Relaxed point defects in RbTaO3 (Pm-3m)

Each is one defect in a periodic cell, named by the atoms that it adds and removes. Nearby atoms may have rearranged, and its site needn't be the most stable one. Unless it was free, the lattice is the bulk crystal's, which may come from another functional.

One Ta vacancy (O36Rb12Ta11, charge -5), loosely relaxed in r2SCAN:
59
Lattice="4.0326 8.0652 4.0326 4.0326 4.0326 -8.0652 -4.0326 8.0652 -4.0326" pbc="T T T"
Rb 0.084 12.173 -8.16
O 2.04 10.007 -8.044
O 1.997 14.093 -7.85
O 0.029 10.104 -6.115
Ta 2.019 10.08 -6.051
O 4.012 10.152 -6.073
Ta 2.004 14.101 -6.062
O 4.031 18.069 -6.073
Ta 2.031 6.058 -6.037
O 3.818 6.066 -6.03
O 1.955 8.09 -6.024
Ta -2.003 10.091 -6.038
O 1.99 12.07 -5.989
O -0.026 14.089 -5.987
O 4.035 14.103 -6.011
O 2.014 16.128 -6.01
O -1.994 10.1 -4.251
Rb 4.127 7.987 -4.119
O 2.082 10.056 -4.062
O 1.954 6.072 -4.007
O 6.071 10.155 -4.033
Rb 4.031 12.108 -4.025
O 1.986 14.084 -3.955
O 6.009 14.123 -4.035
Rb 4.023 16.118 -4.032
Rb -0.092 8.142 -3.95
Rb -3.934 8.167 -3.937
Rb -0.081 12.019 -3.941
O 2.046 4.059 -2.08
O 2.022 16.13 -2.059
Ta -2.017 6.044 -2.019
O 0.023 5.975 -1.996
Ta 2.015 6.048 -2.016
O -2.013 7.833 -2.014
O 2.079 8.037 -2.046
O 0.216 10.063 -2.038
Ta 2.003 10.069 -2.031
O 4.113 10.052 -2.049
Ta 6.056 10.08 -2.025
O 2.059 12.096 -2.021
O 6.009 12.097 -2.015
Ta 2.01 14.113 -2.011
O 3.955 14.141 -1.987
O 0.004 14.187 -1.997
Rb -0.089 8.152 -0.093
O 6.082 10.109 -0.082
Rb -0.096 11.994 -0.1
O 1.996 6.12 -0.024
Rb 4.043 8.075 -0.003
O 2.058 10.071 -0.001
Rb 4.037 12.086 -0.012
O 1.997 14.037 -0.004
Rb 0.092 3.943 0.09
O 2.015 4.262 2.011
Ta 2.019 6.052 2.016
O 2.02 8.139 2.017
Ta 2.017 10.08 2.015
O 4.033 10.091 1.974
O 2.016 12.021 2.012

One interstitial O atom (O37Rb12Ta12, charge -2), loosely relaxed in r2SCAN:
61
Lattice="4.0326 8.0652 4.0326 4.0326 4.0326 -8.0652 -4.0326 8.0652 -4.0326" pbc="T T T"
O 0.001 10.083 -10.052
O 2.012 12.097 -10.061
O 2.025 16.161 -10.015
Rb 0.193 8.068 -8.159
Rb 4.038 12.103 -8.056
Rb 4.037 16.148 -8.052
O 2.019 6.051 -8.035
O 2.035 10.085 -8.022
Rb -0.004 12.083 -8.02
O 2.018 14.116 -8.033
Ta 2.025 10.086 -6.056
O 2.007 12.07 -6.06
O 1.962 4.069 -6.009
Ta 2.01 6.056 -6
O 4.015 6.063 -5.996
O -0.026 6.154 -6.02
O 2.049 8.071 -6.022
Ta -2.013 9.726 -6.008
O -0.023 9.991 -6.018
O 4.032 10.084 -6.019
Ta 6.041 10.079 -5.986
O 6.018 12.094 -6.016
O 0.009 14.104 -6.036
Ta 2.011 14.114 -5.996
O 4.053 14.103 -6.042
O 2.022 16.135 -6.01
O -2.019 8.056 -4.957
O 2.014 2.134 -4.052
O 2.02 13.991 -4.075
Rb 0.002 4.033 -4.003
O 2.017 6.041 -4.014
Rb 4.029 8.065 -3.984
O 2.031 10.11 -4.017
O 6.032 10.079 -4.016
Rb -0.002 12.097 -4.005
Rb 4.021 12.12 -3.983
Rb 0.197 8.078 -3.888
O -2.019 10.198 -3.931
Rb 7.873 12.097 -3.88
O 2.02 16.128 -3.057
Ta -1.999 6.069 -2.064
O -1.956 3.999 -1.993
O 2.017 4.071 -1.987
O -0.007 6.049 -1.977
Ta 2.019 5.966 -1.969
O 2.016 8.079 -1.986
Ta -2.012 10.084 -2.014
O -0.008 10.1 -1.969
O 4.043 10.09 -1.996
Ta 2.015 10.166 -2.009
O 2.016 12.075 -1.988
O 0.022 14.204 -1.99
Ta 2.013 14.45 -2.006
Ta 6.032 10.063 -1.911
Rb 3.834 8.056 -0.087
Rb 0.018 4.011 0.008
O 2.001 6.029 0.043
O 2.017 10.098 0.043
O 2.02 13.993 0.081
O 4.065 9.975 2.045
Ta 2.024 10.075 2.025

One interstitial Ta atom (O36Rb12Ta13, charge +5), loosely relaxed in r2SCAN:
61
Lattice="4.0326 8.0652 4.0326 4.0326 4.0326 -8.0652 -4.0326 8.0652 -4.0326" pbc="T T T"
O 2.015 8.079 -10.074
O 0.013 10.183 -10.098
Ta 2.073 9.946 -9.92
Ta 2.239 14.356 -9.818
O 2.023 10.103 -8.053
Rb 0.035 12.152 -8.127
Rb 4.039 7.98 -8.031
Rb -0.047 8.086 -8.031
Rb 4.013 12.113 -8.049
O 2.006 14.175 -7.991
Rb 4.06 16.219 -7.99
O 4.5 5.577 -6.528
Ta 5.886 10.114 -6.187
Ta -2.024 10.234 -6.218
O 5.899 12.108 -6.161
Ta 1.78 6.007 -6.089
O 2.068 8.066 -6.052
O 0.012 10.079 -6.099
O 3.992 10.075 -6.081
Ta 5.967 14.118 -6.099
O 1.945 4.081 -6.016
O -0.064 6.115 -5.987
O 6.023 8.105 -6.043
Ta 1.954 10.053 -5.996
O 2.012 12.141 -6.018
O 0.006 14.134 -6.012
O 4.016 14.164 -6.024
O 2.013 16.152 -5.997
Ta 1.982 14.079 -5.949
O -2.129 8.16 -5.705
Rb 7.291 11.941 -4.187
O 2.002 2.033 -4.031
Rb -0.03 4.061 -4.018
O 2.079 6.043 -4.04
Rb 0.305 8.045 -4.035
Rb 3.999 8.038 -4.039
O -1.644 10.043 -4.023
O 5.894 9.975 -4.01
O 2.024 10.115 -4
Rb 0.017 12.126 -4.037
Rb 3.947 12.095 -4.02
O 5.964 14.147 -4.009
O -2.135 6.399 -3.948
O 1.992 14.186 -3.947
Ta -2.464 8.411 -3.721
Ta 2.034 6.076 -2.066
O -1.665 8.077 -2.067
Ta 6.045 9.998 -2.071
O 2.039 4.051 -2.002
O 0.022 6 -2.024
O 2.036 8.091 -1.968
Ta 2.103 10.056 -1.986
O 4.022 10.104 -1.97
O -0.053 14.136 -1.999
Ta 1.857 14.052 -2.032
O 0.025 1.996 -1.909
O 0.074 10.168 -1.929
O 2.001 12.181 -1.926
O 1.985 6.025 -0.012
Rb 4.017 8.09 0.04
O 2.029 10.126 0.038

One interstitial Ta atom (O36Rb12Ta13, charge +4, atomic moments summing to 0.8 μB), loosely relaxed in r2SCAN:
61
Lattice="4.0326 8.0652 4.0326 4.0326 4.0326 -8.0652 -4.0326 8.0652 -4.0326" pbc="T T T"
O 2.015 8.071 -10.081
O 0.004 10.161 -10.086
Ta 2.057 9.952 -9.942
Ta 2.227 14.318 -9.862
Rb 0.033 12.143 -8.121
Rb 4.038 7.983 -8.037
Rb -0.041 8.077 -8.031
O 2.026 10.077 -8.048
Rb 4.024 12.107 -8.044
O 2.009 14.168 -7.978
Rb 4.046 16.209 -8.009
O 4.406 5.631 -6.464
Ta 5.896 10.077 -6.18
Ta -2.039 10.212 -6.197
O 5.906 12.11 -6.158
Ta 1.823 6.013 -6.095
O 0.023 10.08 -6.102
O 4.001 10.073 -6.081
Ta 5.969 14.105 -6.105
O -0.034 6.109 -5.991
O 2.074 8.053 -6.047
O 6.027 8.119 -6.039
Ta 1.954 10.069 -6.011
O 2.017 12.122 -6.016
O 0.01 14.131 -6.013
Ta 1.982 14.094 -5.987
O 4.014 14.161 -6.025
O 2.008 16.151 -5.992
O -2.109 8.177 -5.694
Rb 7.317 11.927 -4.211
O -1.705 10.143 -4.075
Rb -0.027 4.064 -4.028
O 2.081 6.044 -4.042
Rb 0.285 8.047 -4.042
Rb 4.007 8.033 -4.047
O 5.896 9.982 -4.009
O 2.033 10.112 -4
Rb 0.029 12.137 -4.034
Rb 3.951 12.1 -4.022
O 5.967 14.138 -4.019
O -2.117 6.398 -3.923
O 2 14.193 -3.939
Ta -2.474 8.473 -3.635
Ta 2.023 6.066 -2.064
Ta 6.045 10.01 -2.069
O 2.043 4.052 -2.023
O 0.031 5.993 -2.022
O -1.711 8.023 -1.955
O 2.041 8.093 -1.977
O 0.082 10.149 -1.959
Ta 2.1 10.057 -2.001
O 4.026 10.105 -1.969
O 5.984 12.129 -1.989
O -0.042 14.139 -2.002
Ta 1.873 14.083 -2.022
O 0.007 2.01 -1.939
O 2.009 12.195 -1.923
O 1.993 6.029 -0.019
Rb 4.018 8.083 0.038
O 2.02 10.125 0.027
O 6.035 10.083 0.004

O in place of one Rb atom (O37Rb11Ta12, charge +1), loosely relaxed in r2SCAN:
60
Lattice="4.0326 8.0652 4.0326 4.0326 4.0326 -8.0652 -4.0326 8.0652 -4.0326" pbc="T T T"
O 0.543 13.197 -10.903
O 2.017 14.091 -8.151
O 2.002 10.039 -8.091
Rb 0 12.093 -8.089
Ta 1.765 6.041 -6.069
O 3.954 6.023 -6.06
O 2.01 7.99 -6.095
O -0.002 10.044 -6.088
O 4.032 10.048 -6.075
Ta -2.053 10.061 -6.097
Ta 1.985 10.105 -6.062
O 2.011 12.054 -6.093
O 4.022 14.083 -6.072
O 2.019 16.099 -6.101
O 4.033 18.134 -6.076
Ta 6.003 10.118 -6.034
Ta 6.08 14.052 -6.014
Ta 2.039 14.154 -6.016
O 1.988 6.02 -4.104
Rb 4.021 8.032 -4.07
O -1.918 10.138 -4.123
O 2.016 10.052 -4.066
O 6.039 10.054 -4.07
Rb 0.019 12.105 -4.085
Rb 3.988 12.083 -4.062
O 1.984 14.108 -4.075
O 6.023 14.076 -4.052
Rb 3.998 16.123 -4.061
Rb -0.021 8.057 -4.049
O 1.997 4.022 -2.073
O 4.021 6.03 -2.067
O 2.013 8.038 -2.053
O 0.033 10.057 -2.053
O 4.044 10.068 -2.057
Ta 6.127 10.142 -2.075
O -2.003 12.057 -2.051
O 6.028 12.084 -2.063
Ta -2.017 5.963 -2.024
O -0.029 6.038 -2.046
Ta 2.046 6.045 -2.015
O -1.951 7.996 -1.989
Ta -1.812 10.143 -2.002
Ta 2.129 10.092 -2.016
O 1.993 12.077 -2.032
O -0.047 14.089 -2.041
O 3.94 14.094 -2.047
Ta 1.858 14.153 -1.958
O 1.976 16.109 -2.042
Rb 0.003 4.002 -0.011
O 2.012 6.03 -0.036
Rb 0.013 8.041 -0.011
Rb 4.032 8.06 -0.036
O 2.027 10.05 -0.026
O 6.044 10.069 -0.049
Rb 0.017 12.075 0.009
Rb 4.013 12.075 -0.007
O 1.977 14.094 -0.021
O 2.006 8.036 1.996
O 4.024 10.06 2.002
O 2.01 12.063 2.002

O in place of one Rb atom (O37Rb11Ta12, charge -1), loosely relaxed in r2SCAN:
60
Lattice="4.0326 8.0652 4.0326 4.0326 4.0326 -8.0652 -4.0326 8.0652 -4.0326" pbc="T T T"
Ta 1.996 14.099 -10.063
O 0.001 10.097 -10.04
O 2.035 10.097 -8.059
O 2.024 14.132 -8.067
Rb 0.032 8.064 -8.047
O -1.999 10.073 -8.026
Rb 0.02 12.116 -8.043
Ta 2.033 6.045 -6.1
O 2.052 8.055 -6.058
Ta 1.997 10.107 -6.051
O 2.043 12.091 -6.05
O 4.049 14.139 -6.055
O 2.015 4.021 -5.99
O 0.04 6.057 -6.049
O 4.048 6.052 -6.047
O -1.997 8.078 -6.048
O 0.026 10.079 -6.038
O 4.101 10.108 -6.029
O 0.019 14.115 -6.044
Ta 2.033 14.161 -6.024
O 2.03 16.124 -6.008
Ta -2.066 10.043 -5.944
O 6.495 11.077 -4.438
Rb 0.001 4.06 -4.015
O 2.036 6.048 -4.027
O -2.014 6.067 -4.037
Rb 0.014 8.065 -4.032
Rb 4.014 8.053 -4.029
O -2.006 10.083 -4.027
O 2.044 10.083 -4.047
Rb 0.02 12.092 -4.044
Rb 4.034 12.104 -4.025
O 2.058 14.125 -4.043
O 6.066 14.092 -4.045
O 6.048 9.767 -3.906
O -2.001 12.098 -2.054
O 0.063 14.064 -2.11
O 0.022 2.041 -2.016
O 2.029 4.034 -2.008
O -2.007 4.085 -2.022
Ta 2.018 6.043 -2.045
Ta -2.039 6.065 -2.045
O 0.013 6.069 -2.02
O -2.008 8.084 -2.019
O 2.035 8.073 -2.017
O 0.014 10.091 -2.028
Ta 2.033 10.095 -2.003
O 4.053 10.093 -1.988
O 2.052 12.118 -2.035
Ta 1.982 14.127 -1.995
Ta 6.085 10.139 -1.865
Rb -0.005 4.043 -0.006
O 2.039 6.066 -0.012
Rb -0.017 8.082 -0.033
Rb 4.056 8.07 -0.006
O 2.036 10.161 -0.04
Rb 0.036 12.098 -0.005
O 2.002 8.186 1.745
Ta 2.035 6.053 1.958
Ta 2.03 10.043 2.011

O in place of one Rb atom (O37Rb11Ta12, charge -3), loosely relaxed in r2SCAN:
60
Lattice="4.0326 8.0652 4.0326 4.0326 4.0326 -8.0652 -4.0326 8.0652 -4.0326" pbc="T T T"
O 0.051 10.04 -10.041
O -1.963 10.116 -8.081
O 1.994 6.103 -8.028
O 2.047 10.062 -8.03
Rb 0.03 12.133 -8.039
O 1.992 14.086 -7.872
Ta -2.035 10.089 -6.166
Ta 1.902 6.06 -6.074
O -1.959 8.102 -6.055
O 0.036 10.108 -6.067
Ta 2.015 10.109 -6.061
O 4.033 10.159 -6.053
Ta 2.006 14.137 -6.071
O 2.016 4.071 -5.998
O -0.012 6.087 -6
O 3.901 6.126 -5.97
O 2.003 8.086 -6.017
O 2.019 12.096 -5.971
O 0.008 14.113 -5.97
O 4.077 14.132 -6.003
O 2.055 16.169 -6.01
O -1.931 10.16 -4.169
Rb 4.103 8.028 -4.081
O -1.971 6.005 -3.986
O 2.003 6.075 -4.003
Rb 0.033 8.103 -4.005
O 2.103 10.081 -4.03
O 6.066 10.125 -4.025
Rb -0.04 12.062 -3.968
Rb 4.034 12.124 -4.022
Rb 4.025 16.131 -4.032
O -3.907 8.18 -3.915
O 2.03 14.127 -3.917
Ta -2.907 9.187 -2.912
Ta -2.047 5.928 -2.055
Ta 6.071 10.129 -2.119
O 0.042 2.07 -2.04
O -1.981 4.015 -1.986
O 2.052 4.054 -2.035
O 0.037 6.031 -1.992
Ta 2.014 6.077 -2.024
O 2.101 8.064 -2.019
O 0.204 10.06 -2.039
Ta 2.003 10.103 -2.037
O 4.156 10.093 -2.007
O 2.067 12.138 -1.985
O 0.015 14.156 -2.005
Ta 1.919 14.158 -2.002
O -1.938 7.927 -1.942
Rb -0.044 8.149 -0.053
Rb -0.092 11.998 -0.101
Rb 0.03 4.065 0.024
O 2.017 6.127 -0.007
Rb 4.05 8.09 -0.004
O 2.073 10.1 0.04
Rb 4.043 12.098 -0.014
O 2.001 4.227 1.993
Ta 1.994 6.034 1.989
O 2.019 8.135 2.013
Ta 2.029 10.008 2.02

O in place of one Rb atom (O37Rb11Ta12, charge -2, atomic moments summing to 0.9 μB), loosely relaxed in r2SCAN:
60
Lattice="4.0326 8.0652 4.0326 4.0326 4.0326 -8.0652 -4.0326 8.0652 -4.0326" pbc="T T T"
O 0.02 10.078 -10.082
O 2.031 10.055 -8.058
Rb -0.018 12.067 -8.074
O 1.99 6.063 -8.047
O 1.993 14.078 -8.049
O 4.519 5.092 -7.574
Ta 1.993 14.101 -6.165
Ta 1.968 6.008 -6.098
O -2.012 8.068 -6.056
Ta -2.053 10.054 -6.095
O 0.038 10.064 -6.123
Ta 1.985 10.053 -6.1
O 4.05 10.07 -6.052
O 0.01 14.103 -6.054
O 4.051 14.091 -6.051
O 2.039 16.123 -6.06
O 2.011 4.038 -6.048
O 2.001 8.06 -6.047
O 2.027 12.088 -6.046
O 3.925 6.141 -5.761
Rb 0 8.033 -4.056
O -1.706 10.17 -4.147
Rb 0.03 12.126 -4.058
Rb 4.015 16.105 -4.069
O 2.034 18.138 -4.054
O -2.011 6.042 -4.02
O 1.955 6.031 -3.999
Rb 4.012 8.09 -4.009
O 2.015 10.071 -4.029
O 6.055 10.054 -4.045
Rb 4.011 12.08 -4.048
O 2.015 14.115 -3.987
Ta -2.272 9.904 -2.28
Ta -2.077 6.013 -2.085
Ta 1.974 6.031 -2.055
Ta 6.023 10.091 -2.08
O 0.024 2.029 -2.046
O 2.024 4.023 -2.038
O 0.014 6.02 -2.008
O 2.026 8.051 -2.011
O 0.029 10.048 -2.039
Ta 1.909 10.078 -2.048
O 4.085 10.081 -2.023
O 2.014 12.089 -2
O -0.006 14.087 -2.016
Ta 1.954 14.135 -2.049
O 4.02 14.108 -2.006
O -1.906 8.023 -1.917
Rb -0.026 4.001 -0.031
O 2.018 6.037 0.014
Rb -0.001 8.049 -0.009
Rb 4.024 8.05 -0.027
O 2.023 10.058 0.014
Rb -0.036 12.052 -0.042
Rb 4.003 12.073 -0.022
O 1.967 3.985 1.962
Ta 1.999 5.967 1.996
O 2.025 8.057 2.02
Ta 2.021 9.993 2.01
O 2.017 12.086 2.013

O in place of one Rb atom (O37Rb11Ta12, charge +2, atomic moments summing to 0.9 μB), loosely relaxed in r2SCAN:
60
Lattice="4.0326 8.0652 4.0326 4.0326 4.0326 -8.0652 -4.0326 8.0652 -4.0326" pbc="T T T"
O 2.032 10.059 -8.067
Rb 0.013 12.075 -8.058
O 2.01 14.101 -8.051
O -2.043 10.054 -8.003
O 0.069 6.023 -6.081
O 2.05 8.001 -6.088
Ta 2.155 10.084 -6.144
O 4.057 10.065 -6.051
O 2.028 12.066 -6.051
Ta 1.879 14.119 -6.086
O 2.034 4.013 -6.011
O 4.048 6.043 -6.018
O -1.973 8.045 -6.034
O 0.046 10.05 -6.039
Ta -1.788 10.053 -6.031
O 3.992 14.09 -6.04
O 2.01 16.111 -6.045
O 4.035 18.111 -6.034
Ta 2.046 6.016 -5.826
O 2.036 10.054 -4.055
O 6.411 13.817 -4.143
Rb 4.069 16.099 -4.052
O 2.03 6.016 -3.992
Rb 0.013 8.047 -4.024
Rb 4.043 8.071 -4.021
O -1.982 10.075 -4.021
O 6.063 10.101 -4.016
Rb 0.018 12.105 -4.031
Rb 4.046 12.111 -4.03
O 2.016 14.113 -4.016
Ta 1.986 10.094 -2.158
Ta -2.115 6.161 -2.12
Ta -2.053 10.145 -2.06
O 1.982 3.966 -1.988
O 0.004 6.028 -2.007
O 4.014 6.023 -2.003
O -2.027 8.031 -2.033
O 2.02 8.029 -2.012
O 0.02 10.071 -2.029
O 4.052 10.081 -2.023
Ta 6.027 10.104 -2.012
O -2.007 12.081 -2.012
O 2.028 12.077 -2.028
O 0.02 14.132 -2.006
Ta 2.032 14.141 -2.046
Ta 1.927 6.06 -1.883
O -0.387 1.265 -0.398
Rb -0.049 8.071 -0.053
Rb 0.009 4.051 0.001
O 2.019 6.033 0.021
Rb 4.044 8.078 0.007
O 2.031 10.056 -0.049
Rb -0.031 12.125 -0.037
Rb 4.024 12.062 0.033
O 2.04 14.075 -0.004
Ta 1.775 10.104 1.767
O 1.966 8.042 1.962
O 2.033 11.963 2.027
Ta 2.116 6.141 2.104
O 3.928 9.786 2.365

O in place of one Ta atom (O37Rb12Ta11, charge -1), loosely relaxed in r2SCAN:
60
Lattice="4.0326 8.0652 4.0326 4.0326 4.0326 -8.0652 -4.0326 8.0652 -4.0326" pbc="T T T"
Ta 1.999 9.867 -10.079
O 0.063 10.09 -10.108
O 1.852 12.381 -10.078
O 1.582 13.666 -10.059
Rb 3.917 16.012 -8.157
O 2.026 10.112 -8.118
Rb 3.963 12.164 -8.131
O 2.063 6.055 -8.023
Rb -0.005 12.098 -8.033
O 2 14.051 -7.832
O 2.057 4.083 -6.051
O 4.339 5.884 -6.062
O 2.067 8.027 -6.06
O 6.014 8.225 -6.062
Ta -2.033 10.095 -6.058
O 0.027 10.059 -6.095
O 3.999 10.132 -6.08
O -0.023 6.07 -6.016
Ta 1.801 6.054 -6.035
Ta 5.963 10.003 -6.043
Ta 1.996 10.109 -6.019
O 1.997 12.053 -5.976
O -0.023 14.088 -5.972
Ta 1.997 14.122 -6.025
O 4.053 14.109 -5.974
O 2.043 16.136 -6.007
O 6.049 16.109 -6.046
O -2.059 10.051 -4.249
O 2.056 6.066 -4.078
Rb 4.102 7.991 -4.08
O 2.074 10.046 -4.063
O 2.054 18.162 -4.105
O -2.022 6.086 -3.994
Rb -0.076 8.143 -3.971
O 6.06 10.126 -4.043
Rb 4.017 12.092 -4.017
Rb 4.015 16.124 -4.022
Rb -0.111 11.999 -3.945
O 1.997 14.064 -3.942
O 2.007 4.06 -2.076
O 2.014 16.1 -2.065
O -0.028 6.089 -2.04
Ta 2.024 6.072 -1.979
O 2.088 8.045 -2.045
O 0.201 10.047 -2.029
Ta 1.98 10.085 -2.024
O 4.137 10.082 -2.04
Ta 6.036 10.077 -2.031
O 2.06 12.119 -1.982
O -0.019 14.149 -2.009
Ta 1.873 14.118 -2.016
Rb 0.06 3.964 0.044
O 1.976 6.1 -0.033
Rb 4.033 8.072 -0.015
O 2.045 10.077 0.029
Rb 4.036 12.083 -0.008
O 2.012 8.111 2.012
Ta 2.008 9.972 1.993
O 4.01 10.089 1.964
Rb 4.02 8.065 4.006

O in place of one Ta atom (O37Rb12Ta11, charge -3), loosely relaxed in r2SCAN:
60
Lattice="4.0326 8.0652 4.0326 4.0326 4.0326 -8.0652 -4.0326 8.0652 -4.0326" pbc="T T T"
Ta 1.977 9.991 -10.077
O 1.771 12.065 -10.065
O 1.41 13.49 -10.128
Rb 3.921 16.018 -8.163
O 2.034 6.072 -8.055
Rb 0 8.054 -8.051
O 2.037 10.059 -8.073
Rb 3.93 12.2 -8.148
Rb 0.015 12.115 -8.012
O 2.012 14.097 -7.79
Ta 5.998 10.048 -6.056
Ta -2.034 10.088 -6.061
O 0.054 10.061 -6.118
O 4.019 10.153 -6.079
Ta 6.029 14.077 -6.063
O 4.045 18.093 -6.086
O 4.014 5.822 -6.016
Ta 1.939 6.026 -6.033
O 0.041 6.066 -6.015
O 2.083 8.032 -6.044
Ta 2.01 10.087 -6.035
O 2.005 12.058 -5.968
Ta 1.994 14.108 -6.018
O 4.059 14.125 -5.978
O 2.024 16.133 -5.987
O -1.953 10.134 -4.299
Rb 4.132 7.971 -4.103
O 2.085 10.04 -4.061
O 2.065 18.187 -4.126
O -2.01 6.039 -4.017
O 2.007 6.077 -4.032
Rb -0.093 8.152 -3.961
O 6.068 10.144 -4.049
Rb 4.031 12.098 -4.021
Rb -0.082 12.02 -3.95
O 2.034 14.081 -3.917
O 1.999 4.085 -2.087
O 2.033 16.115 -2.061
O -2.015 4.063 -2.015
O -0.037 6.101 -2.016
Ta 2.011 6.069 -2
O 2.084 8.049 -2.039
O 0.214 10.055 -2.039
Ta 2 10.079 -2.032
O 4.117 10.057 -2.047
Ta 6.038 10.063 -2.028
O 2.076 12.114 -1.999
O 6.035 12.108 -2.025
Ta 1.946 14.111 -2.004
O 0.02 14.163 -2.009
O 3.999 6.029 -1.921
Rb 0.016 0.032 -0.039
O 1.974 6.124 -0.024
Rb 4.034 8.08 -0.003
O 2.049 10.099 0.019
Rb 4.032 12.095 -0.006
Rb 0.088 3.94 0.068
O 2 4.237 1.999
O 2.02 8.154 2.007
O 4.023 10.105 1.967

O in place of one Ta atom (O37Rb12Ta11, charge -5), loosely relaxed in r2SCAN:
60
Lattice="4.0326 8.0652 4.0326 4.0326 4.0326 -8.0652 -4.0326 8.0652 -4.0326" pbc="T T T"
Rb 0.102 12.228 -11.983
O 1.915 13.119 -10.109
Rb 0.094 12.209 -8.181
Rb 3.916 12.212 -8.173
Rb 3.926 16.021 -8.164
Rb 4.114 7.976 -7.976
O 2.035 9.981 -8.043
O 1.979 14.191 -7.802
Ta -2.006 10.094 -6.066
O 0.019 10.127 -6.135
Ta 2.004 10.063 -6.055
Ta 6.032 10.066 -6.054
O 4.003 10.156 -6.074
O 6.029 16.049 -6.055
O 4.03 18.047 -6.072
O -0.103 6.116 -6.006
Ta 1.986 6.05 -6.031
O 3.752 6.201 -6.019
O 1.895 8.12 -6.009
O 6.041 8.282 -6.05
O 1.984 12.084 -6
O 6.042 12.162 -6.047
Ta 1.994 14.09 -6.033
O 4.032 14.099 -6.004
Ta 6.041 14.07 -6.048
O 2.007 16.151 -5.973
O -1.993 10.213 -4.301
O 2.051 2.083 -4.123
Rb 4.104 8.007 -4.097
O 2.081 10.069 -4.062
O 1.92 6.091 -4.002
O 6.068 10.163 -4.034
Rb 4.021 12.108 -4.021
O 5.989 14.127 -4.043
Rb 4.001 16.109 -4.019
Rb -0.124 8.179 -3.93
Rb -0.076 12.037 -3.948
O 1.974 14.102 -3.936
O 2.045 4.083 -2.121
Ta -2.013 5.903 -2.012
O 0.014 5.943 -1.99
Ta 2.007 6.041 -2.019
O -1.999 7.72 -2.008
O 2.059 8.051 -2.039
O 0.25 10.138 -2.04
Ta 2.02 10.071 -2.034
O 4.119 10.067 -2.046
Ta 6.065 10.065 -2.031
O 2.079 12.114 -2.019
O 6.019 12.117 -2.02
Ta 1.99 14.111 -1.994
O -0.01 14.194 -1.987
O 2.001 16.149 -2.039
O 3.992 6.032 -1.939
O 1.979 6.125 -0.02
Rb 4.034 8.076 -0.003
O 2.053 10.07 0.01
Rb 4.04 12.077 -0.026
O 1.986 14.01 0.004
O 4.013 10.096 1.967

O in place of one Ta atom (O37Rb12Ta11, charge -2, atomic moments summing to 0.9 μB), loosely relaxed in r2SCAN:
60
Lattice="4.0326 8.0652 4.0326 4.0326 4.0326 -8.0652 -4.0326 8.0652 -4.0326" pbc="T T T"
Ta 1.992 9.909 -10.076
O 1.826 12.277 -10.087
O 1.533 13.614 -10.076
Rb 3.91 16.006 -8.16
O 2.03 10.096 -8.102
Rb 3.939 12.18 -8.142
O 2.052 6.06 -8.03
Rb 0.003 12.104 -8.036
O 2 14.068 -7.803
O 2.04 4.069 -6.059
O 2.072 8.03 -6.057
O 6.024 8.237 -6.068
Ta -2.044 10.09 -6.056
O 0.038 10.059 -6.109
O 4.004 10.137 -6.082
O 4.079 18.129 -6.085
O 4.242 5.862 -6.05
Ta 1.847 6.046 -6.035
O 0.005 6.068 -6.012
Ta 5.969 10.021 -6.043
Ta 1.993 10.103 -6.023
O 2 12.053 -5.966
O -0.028 14.089 -5.955
Ta 1.996 14.12 -6.024
O 4.06 14.118 -5.968
O 2.038 16.135 -5.999
O -2.007 10.084 -4.276
O 2.044 6.068 -4.066
Rb 4.111 7.976 -4.092
O 2.077 10.043 -4.062
O 6.06 10.131 -4.055
O 2.058 18.172 -4.132
O -2.017 6.068 -3.991
Rb -0.086 8.146 -3.964
Rb 4.02 12.092 -4.019
Rb 4.018 16.124 -4.019
Rb -0.104 12.001 -3.947
O 2.016 14.069 -3.914
O 2.004 4.071 -2.082
O 2.019 16.105 -2.065
O -2.012 4.033 -2.012
O -0.026 6.09 -2.031
Ta 2.019 6.068 -1.985
O 2.086 8.047 -2.042
O 0.204 10.054 -2.034
Ta 1.987 10.083 -2.026
O 4.13 10.074 -2.049
Ta 6.038 10.073 -2.027
O 2.067 12.115 -1.98
Ta 1.891 14.117 -2.009
O -0.009 14.152 -2.007
O 1.974 6.109 -0.032
Rb 4.032 8.076 -0.011
O 2.044 10.085 0.026
Rb 4.036 12.087 -0.006
Rb 0.07 3.948 0.058
O 2.015 8.129 2.008
Ta 1.999 9.995 1.995
O 4.013 10.096 1.961
Rb 4.033 8.081 4.007

O in place of one Ta atom (O37Rb12Ta11, charge -4, atomic moments summing to 0.9 μB), loosely relaxed in r2SCAN:
60
Lattice="4.0326 8.0652 4.0326 4.0326 4.0326 -8.0652 -4.0326 8.0652 -4.0326" pbc="T T T"
O 1.897 13.22 -10.176
Ta 2.012 9.913 -10.072
O 2.056 11.897 -10.02
Rb 3.925 16.02 -8.16
O 2.033 10.014 -8.06
Rb 0.05 12.173 -8.122
Rb 3.961 12.177 -8.112
Rb 4.111 7.974 -7.977
O 1.982 14.128 -7.806
O 6.039 8.265 -6.053
Ta -2.013 10.091 -6.076
O 0.023 10.118 -6.132
O 4.004 10.145 -6.067
Ta 6.036 10.051 -6.053
O 6.034 16.096 -6.058
O 4.069 18.121 -6.064
Ta 1.993 6.057 -6.032
O 3.783 6.086 -6.017
O 1.939 8.104 -6.03
Ta 2.009 10.081 -6.044
O 1.99 12.08 -5.985
O 6.045 12.173 -6.044
Ta 2.003 14.104 -6.03
O 4.04 14.116 -6
Ta 6.043 14.052 -6.045
O 2.029 16.151 -5.996
O -1.978 10.192 -4.305
Rb 4.109 7.994 -4.101
O 2.068 10.06 -4.059
O 1.931 6.094 -4.007
Rb -0.087 8.139 -3.986
Rb -3.959 8.159 -3.964
O 6.072 10.15 -4.038
Rb -0.073 12.036 -3.953
Rb 4.019 12.108 -4.014
O 6.003 14.143 -4.049
Rb 4.001 16.115 -4.016
O 1.971 14.092 -3.926
O 2.014 4.09 -2.108
O 4.116 10.056 -2.051
O -0.026 6.015 -1.998
Ta 2.017 6.055 -2.014
O 2.064 8.049 -2.035
O 0.215 10.058 -2.041
Ta 2.002 10.076 -2.026
Ta 6.04 10.08 -2.036
O 2.042 12.104 -2.003
O 6.005 12.111 -2.029
Ta 1.99 14.115 -2
O -0.014 14.182 -1.988
O 3.93 14.151 -1.977
O 1.998 16.143 -2.045
O 3.991 6.035 -1.942
O 6.086 10.137 -0.104
O 1.975 6.115 -0.02
Rb 4.036 8.079 -0.003
O 2.042 10.083 0.015
Rb 4.034 12.084 -0.028
O 1.987 14.059 0.031
O 4.008 10.108 1.97
